Relaxed surfaces of NbTi3MoC5 (R3m)

Miller indices refer to the conventional cell with roughly a = 3.1 Å, c = 37.8 Å. A slab's termination, or an adsorbate's site, needn't be the most stable one. Unless it was free, the lattice is the bulk crystal's, which may come from another functional.

A (1 0 -1 10) slab (25 C, 5 Mo, 5 Nb and 15 Ti atoms), relaxed in r2SCAN with the first 10 atoms held:
50
Lattice="3.0809 0 0 0 15.4446 0 0 0 23.5678" pbc="T T F"
C 0 0.047 11.776
Ti 1.54 1.583 11.783
C 0 3.103 11.8
Ti 1.54 4.643 11.803
C 0 6.17 11.815
Nb 1.54 7.753 11.788
C 0 9.348 11.753
Ti 1.54 10.88 11.761
C 0 12.405 11.775
Mo 1.54 13.949 11.775
C 0 0.038 7.441
C 0 3.089 7.401
C 0 6.249 7.362
C 0 9.367 7.404
C 0 12.412 7.373
Ti 1.54 1.538 7.54
Nb 1.54 4.645 7.503
Ti 1.54 7.831 7.5
Ti 1.54 13.935 7.541
Mo 1.54 10.907 7.618
C 1.54 7.814 9.541
Ti 0 0.023 9.636
C 1.54 1.568 9.602
C 1.54 4.623 9.569
Nb 0 6.23 9.638
Ti 0 9.303 9.641
C 1.54 10.854 9.589
Mo 0 12.439 9.632
C 1.54 13.957 9.597
Ti 0 3.094 9.655
Mo 0 0.026 13.917
Ti 0 3.152 13.903
Ti 0 6.189 13.948
Nb 0 9.265 13.942
Ti 0 12.452 13.914
C 1.54 1.603 13.962
C 1.54 4.635 13.987
C 1.54 7.705 14.024
C 1.54 10.893 13.991
C 1.54 13.943 13.969
Mo 1.54 1.567 15.93
Ti 1.54 4.627 16.037
Ti 1.54 13.993 16.024
C 0 3.088 16.143
Ti 1.54 7.692 16.071
Nb 1.54 10.882 16.066
C 0 0.057 16.182
C 0 6.174 16.17
C 0 9.287 16.199
C 0 12.435 16.163
